Relaxed point defects in InAlN2 (Pna21)

Each is one defect in a periodic cell, named by the atoms that it adds and removes. Nearby atoms may have rearranged, and its site needn't be the most stable one. Unless it was free, the lattice is the bulk crystal's, which may come from another functional.

Pd in place of one In atom (Al16In15N32Pd, charge +3), loosely relaxed in r2SCAN:
64
Lattice="-5.714 -6.6458 5.3594 5.714 -6.6458 5.3594 -5.714 6.6458 5.3594" pbc="T T T"
N -2.269 2.349 2.172
In -0.539 -0.851 2.669
N -0.357 -4.019 4.58
N -3.2 0.698 4.587
N -3.443 -2.333 4.842
N -0.579 -0.963 4.843
Pd -5.211 -5.83 5.272
In -5.194 0.831 5.349
In 0.512 -5.82 5.373
In 3.335 -4.167 5.382
In -2.33 -4.081 5.379
Al 0.435 -2.495 5.37
Al -5.222 -2.447 5.42
Al -2.418 -0.818 5.367
In -2.306 2.488 5.353
Al -5.214 4.122 5.415
N -2.511 -7.355 7.264
N 3.196 -7.317 7.274
N -5.115 -5.666 7.284
N -5.361 -2.61 7.267
N 0.337 -2.633 7.256
N -2.519 -0.686 7.256
N -5.376 4.006 7.272
N -2.263 -4.286 7.524
N -5.117 0.987 7.518
N 0.592 -5.662 7.553
N -7.991 2.335 7.563
N -2.247 2.347 7.555
In 2.337 -9.141 8.026
In -0.506 -7.469 8.026
Al -3.233 -5.816 7.999
Al -6.181 -4.103 8
Al -0.439 -4.149 8.048
In -6.239 -0.797 8.027
In -0.525 -0.826 7.975
Al -3.296 0.837 8.043
In -3.372 -9.161 8.051
Al 2.414 -5.799 8.068
In -3.369 -2.491 8.057
Al -6.159 2.477 8.052
N -3.227 -5.972 9.888
N -6.009 -4.03 9.883
N -0.371 -3.963 9.939
N -3.199 0.691 9.929
N -0.263 -10.746 9.989
N -9.05 0.689 9.995
N -3.442 -9.019 10.222
N -0.607 -7.661 10.204
N -9.149 -2.367 10.211
N -3.426 -2.326 10.231
N -6.336 -0.955 10.206
N -0.512 -0.858 10.261
Al -2.435 -7.489 10.724
In -5.19 -5.827 10.727
In -2.361 -4.159 10.723
Al -5.277 -2.484 10.716
Al -8.14 -0.895 10.777
Al -2.469 -0.794 10.775
N -2.532 -7.323 12.618
N -5.374 -2.646 12.607
N -5.132 -5.678 12.908
In -3.378 -9.146 13.391
Al -3.322 -5.81 13.369
Al -6.141 -4.171 13.366

Pd in place of one In atom (Al16In15N32Pd, charge -3), loosely relaxed in r2SCAN:
64
Lattice="-5.714 -6.6458 5.3594 5.714 -6.6458 5.3594 -5.714 6.6458 5.3594" pbc="T T T"
N -2.263 2.35 2.191
In -0.477 -0.756 2.446
N -0.374 -3.993 4.594
N -3.176 0.679 4.577
N -0.577 -0.994 4.755
N -3.418 -2.316 4.881
In 3.537 -4.296 5.341
In -2.447 -4.215 5.333
In 0.472 -5.8 5.364
Al -5.245 -2.461 5.377
Al 0.428 -2.473 5.365
Al -2.352 -0.833 5.358
In -5.174 0.798 5.365
In -2.34 2.509 5.367
Al -5.258 4.093 5.375
N -2.48 -0.667 7.245
N -2.52 -7.337 7.254
N 3.143 -7.337 7.251
N -5.367 -2.608 7.26
N 0.319 -2.589 7.262
N -5.326 3.971 7.263
N 0.598 -5.649 7.541
N -2.246 -4.298 7.526
N -5.123 0.98 7.536
N -2.256 2.334 7.538
N -7.955 2.374 7.518
N -5.083 -5.627 7.869
In -0.522 -7.464 8.038
Al -0.43 -4.131 8.044
In -3.346 -2.487 8.018
Al -3.294 0.826 8.049
In -3.351 -9.157 8.09
In 2.333 -9.147 8.064
Al -3.274 -5.808 8.064
Al 2.427 -5.805 8.055
Al -6.139 -4.143 8.059
In -6.245 -0.813 8.077
In -0.467 -0.696 8.145
Al -6.147 2.499 8.075
N -0.266 -10.48 9.826
N -8.859 0.663 9.847
N -3.077 -5.972 9.942
N -0.303 -4.074 9.925
N -6.105 -3.942 9.945
N -3.296 0.637 9.913
N -0.566 -7.605 10.217
N -9.17 -2.362 10.197
N -3.502 -2.373 10.192
N -0.739 -1.279 10.247
N -6.333 -0.97 10.242
N -3.418 -9.04 10.26
Pd -0.029 -12.553 10.433
In -5.167 -5.821 10.501
Al -2.388 -7.508 10.739
In -2.313 -4.121 10.708
Al -5.302 -2.473 10.732
Al -2.462 -0.852 10.722
Al -8.201 -0.807 10.711
N -2.498 -7.338 12.604
N -5.366 -2.604 12.597
N -5.063 -5.617 12.698
In -3.383 -9.147 13.362
Al -3.298 -5.799 13.379
Al -6.103 -4.169 13.379

Pd in place of one In atom (Al16In15N32Pd, charge -2, atomic moments summing to 0.8 μB), loosely relaxed in r2SCAN:
64
Lattice="-5.714 -6.6458 5.3594 5.714 -6.6458 5.3594 -5.714 6.6458 5.3594" pbc="T T T"
N -2.253 2.345 2.166
In -0.479 -0.777 2.514
N -0.368 -4.009 4.59
N -3.175 0.682 4.573
N -0.582 -0.997 4.781
N -3.426 -2.322 4.873
In -2.427 -4.201 5.34
In 3.5 -4.199 5.336
In 0.517 -5.801 5.361
Al -5.248 -2.471 5.375
Al 0.424 -2.482 5.366
Al -2.366 -0.834 5.36
In -5.173 0.795 5.367
In -2.344 2.509 5.371
Al -5.269 4.097 5.369
N 3.167 -7.338 7.247
N -2.484 -0.67 7.248
N -2.526 -7.33 7.253
N -5.369 -2.614 7.257
N 0.329 -2.613 7.257
N -5.344 3.972 7.257
N 0.607 -5.658 7.537
N -2.249 -4.301 7.527
N -5.11 0.975 7.548
N -2.255 2.345 7.546
N -7.965 2.359 7.531
N -5.1 -5.638 7.821
In -0.529 -7.457 8.038
Al 2.435 -5.809 8.048
Al -0.431 -4.146 8.046
In -3.352 -2.493 8.017
In -3.364 -9.147 8.067
In 2.336 -9.143 8.057
Al -3.291 -5.805 8.061
Al -6.137 -4.147 8.058
In -6.242 -0.817 8.06
In -0.467 -0.74 8.098
Al -3.279 0.83 8.053
Al -6.148 2.489 8.069
N -0.269 -10.539 9.853
N -3.106 -5.965 9.944
N -0.313 -4.075 9.93
N -6.107 -3.94 9.943
N -8.966 0.681 9.881
N -3.205 0.665 9.932
N -3.431 -9.02 10.243
N -0.577 -7.618 10.219
N -9.174 -2.361 10.199
N -3.504 -2.365 10.194
N -0.711 -1.231 10.22
N -6.345 -0.94 10.231
Pd 0.193 -12.577 10.407
In -5.183 -5.815 10.526
Al -2.4 -7.492 10.742
In -2.322 -4.129 10.712
Al -5.314 -2.461 10.73
Al -2.453 -0.875 10.726
Al -8.216 -0.805 10.718
N -2.51 -7.333 12.616
N -5.368 -2.599 12.6
N -5.093 -5.625 12.715
In -3.379 -9.155 13.372
Al -3.325 -5.799 13.377
Al -6.11 -4.158 13.371

Pd in place of one In atom (Al16In15N32Pd, atomic moments summing to 2.4 μB), relaxed in r2SCAN:
64
Lattice="-5.714 -6.6458 5.3594 5.714 -6.6458 5.3594 -5.714 6.6458 5.3594" pbc="T T T"
N -2.261 2.348 2.175
In -0.514 -0.811 2.638
N -0.356 -4.007 4.578
N -3.193 0.688 4.576
N -0.59 -0.973 4.832
N -3.447 -2.334 4.855
Pd -5.21 -5.827 5.363
In 0.515 -5.815 5.357
In 3.401 -4.167 5.356
In -2.367 -4.147 5.355
Al -5.261 -2.481 5.381
Al 0.428 -2.487 5.368
Al -2.411 -0.83 5.367
In -5.193 0.824 5.353
In -2.328 2.501 5.353
Al -5.262 4.156 5.379
N -2.518 -7.339 7.256
N 3.187 -7.326 7.255
N -5.374 -2.623 7.256
N 0.331 -2.626 7.254
N -2.509 -0.68 7.253
N -5.372 4.003 7.257
N -5.111 -5.656 7.532
N 0.596 -5.661 7.539
N -2.26 -4.298 7.531
N -5.118 0.983 7.533
N -7.979 2.346 7.536
N -2.257 2.346 7.537
In -3.375 -9.152 8.047
In 2.337 -9.144 8.036
In -0.519 -7.466 8.03
Al -3.282 -5.812 8.033
Al -6.151 -4.145 8.035
Al -0.438 -4.149 8.046
In -3.371 -2.495 8.032
In -6.239 -0.812 8.036
Al -3.292 0.836 8.046
Al 2.422 -5.806 8.054
In -0.509 -0.8 8.052
Al -6.154 2.489 8.052
N -0.32 -10.646 9.926
N -3.195 -5.966 9.921
N -6.043 -4.008 9.922
N -0.344 -4 9.932
N -8.922 0.679 9.929
N -3.203 0.684 9.929
N -3.449 -9.006 10.225
N -0.596 -7.629 10.209
N -9.162 -2.356 10.209
N -3.452 -2.343 10.212
N -6.319 -0.969 10.216
N -0.602 -0.987 10.223
Al -2.423 -7.486 10.727
In -5.193 -5.829 10.702
In -2.342 -4.148 10.713
Al -5.281 -2.484 10.725
Al -8.154 -0.844 10.737
Al -2.434 -0.825 10.736
N -2.522 -7.326 12.611
N -5.375 -2.636 12.609
N -5.119 -5.663 12.87
In -3.379 -9.146 13.385
Al -3.309 -5.807 13.399
Al -6.141 -4.164 13.397

Pd in place of one In atom (Al16In15N32Pd, charge +2, atomic moments summing to 0.8 μB), loosely relaxed in r2SCAN:
64
Lattice="-5.714 -6.6458 5.3594 5.714 -6.6458 5.3594 -5.714 6.6458 5.3594" pbc="T T T"
N -2.257 2.35 2.156
In -0.528 -0.857 2.656
N -0.352 -4.017 4.576
N -3.182 0.705 4.579
N -3.432 -2.316 4.841
N -0.572 -0.97 4.834
Pd -5.229 -5.84 5.284
In -5.182 0.831 5.343
In -2.302 2.501 5.349
In 0.526 -5.817 5.36
In 3.389 -4.164 5.354
In -2.338 -4.088 5.365
Al 0.441 -2.496 5.367
Al -5.222 -2.438 5.394
Al -2.401 -0.813 5.364
Al -5.227 4.115 5.408
N -5.357 -2.613 7.249
N -2.512 -7.347 7.251
N 3.197 -7.321 7.266
N -5.128 -5.694 7.331
N 0.336 -2.631 7.255
N -2.5 -0.68 7.254
N -5.362 3.992 7.269
N 0.601 -5.66 7.54
N -2.263 -4.291 7.519
N -5.107 0.981 7.52
N -7.983 2.34 7.548
N -2.237 2.351 7.551
In -3.365 -9.156 8.047
In 2.338 -9.139 8.026
In -0.509 -7.462 8.02
Al -3.251 -5.816 7.996
Al -0.437 -4.153 8.044
Al -6.163 -4.119 7.989
In -3.363 -2.488 8.041
In -6.233 -0.801 8.018
In -0.511 -0.82 8.016
Al -3.284 0.838 8.041
Al -6.149 2.474 8.049
Al 2.426 -5.799 8.056
N -0.228 -10.685 9.949
N -3.224 -5.969 9.887
N -6.009 -4.025 9.876
N -0.36 -3.984 9.932
N -3.181 0.688 9.926
N -9.036 0.717 9.976
N -3.431 -9.017 10.223
N -0.6 -7.634 10.201
N -9.154 -2.363 10.201
N -3.431 -2.325 10.214
N -6.338 -0.951 10.198
N -0.529 -0.929 10.287
Al -2.428 -7.481 10.721
In -5.193 -5.83 10.718
In -2.353 -4.154 10.711
Al -5.276 -2.479 10.704
Al -8.158 -0.872 10.753
Al -2.449 -0.809 10.764
N -2.529 -7.316 12.617
N -5.37 -2.635 12.591
N -5.128 -5.673 12.889
In -3.373 -9.149 13.378
Al -3.321 -5.797 13.375
Al -6.125 -4.158 13.368

Cu in place of one Al atom (Al15CuIn16N32, charge -2), loosely relaxed in r2SCAN:
64
Lattice="-5.714 -6.6458 5.3594 5.714 -6.6458 5.3594 -5.714 6.6458 5.3594" pbc="T T T"
N -2.267 2.342 2.184
In -0.533 -0.825 2.676
N -0.307 -4.015 4.565
N -3.187 0.677 4.565
N -3.295 -2.356 4.823
N -0.564 -0.964 4.853
In -2.331 -4.138 5.35
In -5.198 0.781 5.347
In -5.201 -5.79 5.357
In 0.531 -5.829 5.352
In 3.426 -4.121 5.355
Al 0.436 -2.488 5.367
Cu -5.285 -2.416 5.411
Al -2.398 -0.845 5.361
In -2.364 2.5 5.353
Al -5.28 4.159 5.372
N -2.549 -7.327 7.244
N 3.189 -7.326 7.244
N 0.331 -2.638 7.251
N -2.498 -0.672 7.251
N -5.377 4.004 7.254
N -5.384 -2.636 7.414
N -5.133 -5.669 7.545
N 0.604 -5.661 7.523
N -2.252 -4.312 7.54
N -5.114 0.978 7.532
N -7.966 2.331 7.52
N -2.279 2.348 7.516
In -3.375 -9.145 8.048
In -0.53 -7.475 8.045
Al 2.42 -5.813 8.045
In -3.391 -2.497 8.008
In -6.236 -0.832 8.024
Al -6.146 2.48 8.047
In 2.32 -9.154 8.073
Al -3.306 -5.805 8.052
Al -6.154 -4.152 8.08
Al -0.432 -4.164 8.053
In -0.514 -0.813 8.054
Al -3.292 0.834 8.052
N -0.385 -10.753 9.88
N -3.241 -5.932 9.928
N -0.32 -3.996 9.928
N -8.906 0.683 9.929
N -3.196 0.678 9.929
N -6.082 -4.015 9.965
N -0.701 -7.478 10.149
N -3.46 -8.981 10.224
N -9.173 -2.335 10.205
N -3.445 -2.347 10.222
N -6.319 -0.968 10.236
N -0.595 -0.991 10.227
Al -2.442 -7.447 10.717
In -5.207 -5.812 10.723
In -2.326 -4.145 10.703
Al -5.281 -2.487 10.717
Al -8.143 -0.828 10.73
Al -2.422 -0.837 10.727
N -2.535 -7.324 12.608
N -5.382 -2.646 12.598
N -5.111 -5.672 12.883
In -3.371 -9.147 13.381
Al -3.292 -5.807 13.409
Al -6.159 -4.169 13.407

Cu in place of one Al atom (Al15CuIn16N32, atomic moments summing to 1.7 μB), loosely relaxed in r2SCAN:
64
Lattice="-5.714 -6.6458 5.3594 5.714 -6.6458 5.3594 -5.714 6.6458 5.3594" pbc="T T T"
N -2.269 2.344 2.18
In -0.522 -0.823 2.675
N -0.314 -4.016 4.569
N -3.195 0.67 4.577
N -3.338 -2.376 4.878
N -0.578 -0.964 4.855
Cu -5.25 -2.436 5.341
In -5.198 0.802 5.35
In -2.351 2.503 5.346
In -5.189 -5.802 5.358
In 0.53 -5.829 5.353
In -2.302 -4.173 5.366
In 3.356 -4.128 5.363
Al 0.427 -2.487 5.371
Al -2.392 -0.832 5.386
Al -5.277 4.16 5.376
N -2.538 -7.328 7.244
N 3.192 -7.335 7.256
N -5.356 -2.632 7.307
N 0.328 -2.639 7.255
N -2.503 -0.672 7.26
N -5.378 4.007 7.254
N -5.124 -5.665 7.532
N 0.598 -5.669 7.536
N -2.252 -4.314 7.544
N -5.116 0.975 7.528
N -7.972 2.343 7.535
N -2.27 2.352 7.522
In -3.382 -9.144 8.04
In -0.535 -7.468 8.013
In -3.348 -2.501 8.023
In -6.246 -0.81 8.026
In -0.51 -0.814 8.046
Al -3.29 0.838 8.05
Al -6.147 2.486 8.047
In 2.336 -9.153 8.06
Al -3.3 -5.808 8.052
Al 2.42 -5.82 8.054
Al -6.158 -4.168 8.05
Al -0.434 -4.163 8.056
N -0.394 -10.673 9.916
N -3.222 -5.94 9.934
N -6.063 -3.997 9.931
N -0.336 -4.008 9.939
N -8.912 0.683 9.932
N -3.19 0.684 9.933
N -3.472 -8.984 10.217
N -0.683 -7.579 10.173
N -9.172 -2.345 10.21
N -3.449 -2.341 10.208
N -6.313 -0.976 10.214
N -0.592 -0.972 10.223
Al -2.471 -7.466 10.728
In -5.205 -5.807 10.719
In -2.338 -4.14 10.718
Al -5.273 -2.484 10.723
Al -8.145 -0.837 10.725
Al -2.421 -0.836 10.732
N -2.535 -7.326 12.613
N -5.37 -2.631 12.607
N -5.123 -5.655 12.9
In -3.385 -9.145 13.394
Al -3.297 -5.801 13.412
Al -6.163 -4.14 13.393

Cu in place of one Al atom (Al15CuIn16N32, charge +2, atomic moments summing to 1.6 μB), loosely relaxed in r2SCAN:
64
Lattice="-5.714 -6.6458 5.3594 5.714 -6.6458 5.3594 -5.714 6.6458 5.3594" pbc="T T T"
N -2.27 2.343 2.175
In -0.527 -0.826 2.676
N -0.337 -4.009 4.574
N -3.2 0.681 4.576
N -3.412 -2.358 4.844
N -0.595 -0.975 4.855
In -5.18 -5.836 5.373
In 0.53 -5.82 5.359
In -2.31 -4.184 5.367
In 3.34 -4.135 5.373
Cu -5.264 -2.468 5.356
Al 0.427 -2.49 5.378
Al -2.4 -0.802 5.398
In -5.174 0.84 5.365
In -2.335 2.512 5.353
Al -5.266 4.159 5.385
N -2.526 -7.33 7.251
N 3.191 -7.33 7.255
N -5.373 -2.615 7.283
N 0.331 -2.637 7.257
N -2.517 -0.674 7.262
N -5.382 4.012 7.257
N -5.118 -5.665 7.532
N 0.59 -5.667 7.541
N -2.266 -4.3 7.533
N -5.118 0.985 7.528
N -7.979 2.342 7.538
N -2.264 2.355 7.53
In 2.338 -9.153 8
In -3.387 -9.143 8.034
In -0.523 -7.468 7.988
Al -3.291 -5.811 8.05
Al -0.439 -4.155 8.049
In -3.339 -2.492 8.038
In -6.258 -0.775 8.048
In -0.512 -0.818 8.032
Al -6.155 2.497 8.049
Al 2.413 -5.817 8.05
Al -6.174 -4.188 8.053
Al -3.291 0.845 8.052
N -0.361 -10.651 9.918
N -3.18 -5.968 9.936
N -6.046 -4.003 9.924
N -0.345 -4.005 9.937
N -8.92 0.684 9.935
N -3.187 0.692 9.935
N -3.464 -8.999 10.212
N -0.627 -7.616 10.198
N -9.165 -2.346 10.214
N -3.448 -2.342 10.209
N -6.308 -0.971 10.214
N -0.593 -0.973 10.211
In -5.192 -5.82 10.712
In -2.339 -4.144 10.72
Al -5.272 -2.48 10.717
Al -8.137 -0.841 10.73
Al -2.421 -0.831 10.733
Al -2.47 -7.5 10.758
N -2.533 -7.333 12.625
N -5.373 -2.628 12.6
N -5.124 -5.659 12.896
In -3.389 -9.152 13.403
Al -3.301 -5.804 13.412
Al -6.156 -4.141 13.362

Cu in place of one Al atom (Al15CuIn16N32, charge +4), loosely relaxed in r2SCAN:
64
Lattice="-5.714 -6.6458 5.3594 5.714 -6.6458 5.3594 -5.714 6.6458 5.3594" pbc="T T T"
N -2.231 2.369 2.192
In -0.518 -0.831 2.713
N -0.311 -3.985 4.581
N -3.181 0.688 4.576
N -0.557 -0.969 4.868
In -2.364 2.576 5.319
In 0.582 -5.838 5.37
In 3.239 -4.132 5.438
Al 0.459 -2.475 5.396
In -5.162 0.882 5.39
Al -5.271 4.141 5.383
In -5.072 -6.094 5.506
In -2.163 -4.387 5.451
Al -2.176 -0.479 5.513
Cu -5.443 -2.056 5.754
N -2.523 -7.299 7.239
N 3.226 -7.295 7.265
N 0.371 -2.625 7.257
N -2.494 -0.673 7.283
N -5.365 4.038 7.262
N 0.632 -5.645 7.526
N -5.333 -2.577 7.511
N -7.953 2.341 7.547
N -2.269 2.358 7.51
In 2.358 -9.172 7.625
N -5.111 -5.647 7.571
N -2.238 -4.275 7.56
N -5.097 1.018 7.556
In -3.363 -9.116 8.024
In -0.515 -7.418 8.006
Al -3.278 -5.802 8.069
Al 2.434 -5.798 8.058
Al -6.143 -4.152 8.104
Al -0.375 -4.138 8.059
In -3.311 -2.482 8.112
In -0.462 -0.831 8.055
In -6.262 -0.708 8.11
Al -3.291 0.865 8.061
Al -6.124 2.523 8.053
N -0.272 -10.799 9.795
N -3.181 -5.949 9.925
N -0.304 -3.993 9.927
N -8.91 0.67 9.923
N -3.141 0.709 9.931
N 0.623 -10.03 10.043
N -6.066 -4.013 9.974
N -0.656 -7.436 10.147
N -3.422 -8.98 10.205
N -9.175 -2.307 10.211
N -0.593 -1.002 10.202
N -6.294 -0.937 10.243
N -3.42 -2.341 10.309
Al -2.434 -7.45 10.741
In -5.128 -5.795 10.685
In -2.272 -4.184 10.677
Al -5.29 -2.463 10.685
Al -8.102 -0.856 10.738
Al -2.384 -0.804 10.729
N -2.508 -7.307 12.614
N -5.412 -2.607 12.586
N -5.102 -5.678 12.861
Al -6.166 -4.2 13.105
In -3.356 -9.102 13.403
Al -3.29 -5.802 13.395

Cu in place of one Al atom (Al15CuIn16N32, charge -4), loosely relaxed in r2SCAN:
64
Lattice="-5.714 -6.6458 5.3594 5.714 -6.6458 5.3594 -5.714 6.6458 5.3594" pbc="T T T"
N -2.261 2.319 2.182
In -0.535 -0.83 2.671
N -0.304 -4.02 4.554
N -3.185 0.657 4.553
N -3.266 -2.369 4.81
N -0.571 -0.978 4.854
In 0.525 -5.842 5.348
In -5.2 0.759 5.35
In -2.378 2.492 5.349
In -5.21 -5.799 5.352
In -2.328 -4.159 5.355
In 3.425 -4.121 5.351
Al 0.428 -2.499 5.366
Cu -5.255 -2.403 5.366
Al -2.4 -0.854 5.361
Al -5.288 4.149 5.37
N -2.554 -7.327 7.235
N 3.176 -7.336 7.237
N 0.32 -2.661 7.241
N -2.509 -0.671 7.241
N -5.387 3.989 7.245
N -5.395 -2.649 7.406
N -5.127 -5.667 7.542
N 0.607 -5.668 7.523
N -2.248 -4.333 7.544
N -5.109 0.979 7.534
N -7.963 2.314 7.517
N -2.277 2.327 7.512
In -3.379 -9.155 8.044
In -0.53 -7.491 8.046
Al 2.419 -5.827 8.042
In -3.397 -2.509 7.999
In -6.241 -0.841 8.012
Al -6.148 2.471 8.044
In 2.312 -9.169 8.068
Al -3.309 -5.815 8.052
Al -6.155 -4.16 8.079
Al -0.432 -4.177 8.054
In -0.518 -0.828 8.051
Al -3.294 0.824 8.052
N -0.385 -10.755 9.866
N -3.252 -5.941 9.924
N -0.317 -4.005 9.922
N -8.909 0.666 9.919
N -3.196 0.665 9.924
N -6.091 -4.022 9.958
N -0.729 -7.479 10.143
N -3.473 -8.978 10.223
N -9.188 -2.334 10.205
N -3.464 -2.346 10.218
N -6.334 -0.985 10.229
N -0.612 -1.008 10.23
Al -2.461 -7.449 10.719
In -5.219 -5.821 10.723
In -2.332 -4.149 10.697
Al -5.294 -2.497 10.712
Al -8.151 -0.837 10.728
Al -2.434 -0.848 10.727
N -2.55 -7.327 12.602
N -5.394 -2.667 12.584
N -5.108 -5.673 12.881
In -3.378 -9.16 13.378
Al -3.294 -5.815 13.408
Al -6.163 -4.178 13.402

Cu in place of one Al atom (Al15CuIn16N32, charge -1, atomic moments summing to 0.9 μB), loosely relaxed in r2SCAN:
64
Lattice="-5.714 -6.6458 5.3594 5.714 -6.6458 5.3594 -5.714 6.6458 5.3594" pbc="T T T"
N -2.267 2.34 2.175
In -0.528 -0.814 2.663
N -0.311 -4.022 4.565
N -3.202 0.659 4.568
N -0.577 -0.973 4.843
N -3.317 -2.397 4.85
In -5.202 -5.785 5.341
In 3.406 -4.122 5.345
In -2.364 2.491 5.339
In 0.535 -5.831 5.359
In -2.31 -4.176 5.359
Al 0.429 -2.494 5.364
Cu -5.256 -2.426 5.351
Al -2.402 -0.854 5.37
In -5.21 0.787 5.354
Al -5.282 4.158 5.371
N -2.545 -7.331 7.246
N 3.185 -7.338 7.249
N 0.324 -2.644 7.249
N -2.505 -0.675 7.251
N -5.385 4.009 7.252
N -5.376 -2.593 7.364
N -5.13 -5.652 7.528
N 0.592 -5.674 7.537
N -2.257 -4.314 7.544
N -5.119 0.981 7.53
N -7.973 2.331 7.523
N -2.283 2.345 7.505
In -3.385 -9.15 8.038
In -0.537 -7.486 8.042
Al -3.307 -5.808 8.047
Al 2.416 -5.821 8.045
In -3.381 -2.497 8.015
In -6.252 -0.809 8.038
In -0.518 -0.819 8.043
Al -3.296 0.832 8.047
Al -6.15 2.485 8.045
In 2.324 -9.163 8.066
Al -0.438 -4.166 8.056
Al -6.153 -4.134 8.054
N -0.379 -10.707 9.856
N -3.233 -5.942 9.927
N -6.077 -4.005 9.943
N -0.333 -4.008 9.936
N -8.915 0.673 9.924
N -3.19 0.683 9.929
N -3.469 -8.987 10.216
N -0.7 -7.551 10.188
N -9.176 -2.348 10.204
N -3.45 -2.344 10.214
N -6.322 -0.966 10.232
N -0.594 -0.979 10.22
Al -2.467 -7.46 10.728
In -5.214 -5.815 10.705
In -2.341 -4.143 10.707
Al -5.282 -2.481 10.716
Al -8.148 -0.838 10.728
Al -2.422 -0.838 10.727
N -2.546 -7.33 12.613
N -5.38 -2.644 12.596
N -5.121 -5.674 12.872
In -3.384 -9.152 13.383
Al -3.302 -5.809 13.404
Al -6.167 -4.169 13.374

Cu in place of one Al atom (Al15CuIn16N32, charge +3, atomic moments summing to 0.7 μB), loosely relaxed in r2SCAN:
64
Lattice="-5.714 -6.6458 5.3594 5.714 -6.6458 5.3594 -5.714 6.6458 5.3594" pbc="T T T"
N -2.223 2.349 2.166
In -0.521 -0.835 2.695
N -0.35 -3.978 4.586
N -3.183 0.698 4.576
N -4.813 -3.312 4.686
N -0.565 -0.973 4.859
In 0.577 -5.806 5.367
In -2.254 -4.348 5.407
In 3.354 -4.121 5.391
Al 0.451 -2.481 5.399
In -5.18 0.875 5.377
In -2.356 2.574 5.351
Al -5.273 4.149 5.38
In -5.129 -5.994 5.46
Al -2.183 -0.478 5.51
Cu -5.477 -2.028 5.771
N -2.533 -7.308 7.238
N 3.198 -7.333 7.287
N 0.363 -2.625 7.262
N -2.498 -0.674 7.281
N -5.369 4.025 7.262
N 0.628 -5.642 7.523
N -2.246 -4.285 7.529
N -5.329 -2.607 7.505
N -2.263 2.352 7.538
N -5.117 -5.667 7.566
N -5.103 1.014 7.56
N -7.973 2.343 7.563
In 2.304 -9.185 7.758
In -3.368 -9.122 8.032
In -0.52 -7.425 7.989
Al 2.432 -5.8 8.049
Al -3.286 -5.805 8.061
Al -6.14 -4.169 8.099
Al -0.394 -4.143 8.051
In -3.319 -2.493 8.099
In -0.47 -0.83 8.066
In -6.254 -0.733 8.109
Al -3.292 0.862 8.07
Al -6.137 2.518 8.059
N -0.096 -10.756 9.787
N -3.189 -5.938 9.926
N -0.322 -3.987 9.926
N -8.918 0.636 9.915
N -3.134 0.715 9.946
N -6.071 -4.016 9.968
N -0.663 -7.43 10.108
N -3.424 -8.992 10.212
N -9.173 -2.327 10.201
N -0.597 -0.994 10.222
N -6.296 -0.93 10.247
N -3.428 -2.341 10.281
Al -2.436 -7.448 10.726
In -5.138 -5.795 10.691
In -2.288 -4.165 10.699
Al -5.288 -2.465 10.678
Al -8.118 -0.858 10.736
Al -2.4 -0.822 10.744
N -2.505 -7.319 12.605
N -5.424 -2.616 12.558
N -5.11 -5.681 12.855
Al -6.152 -4.183 13.215
In -3.35 -9.131 13.386
Al -3.3 -5.823 13.395
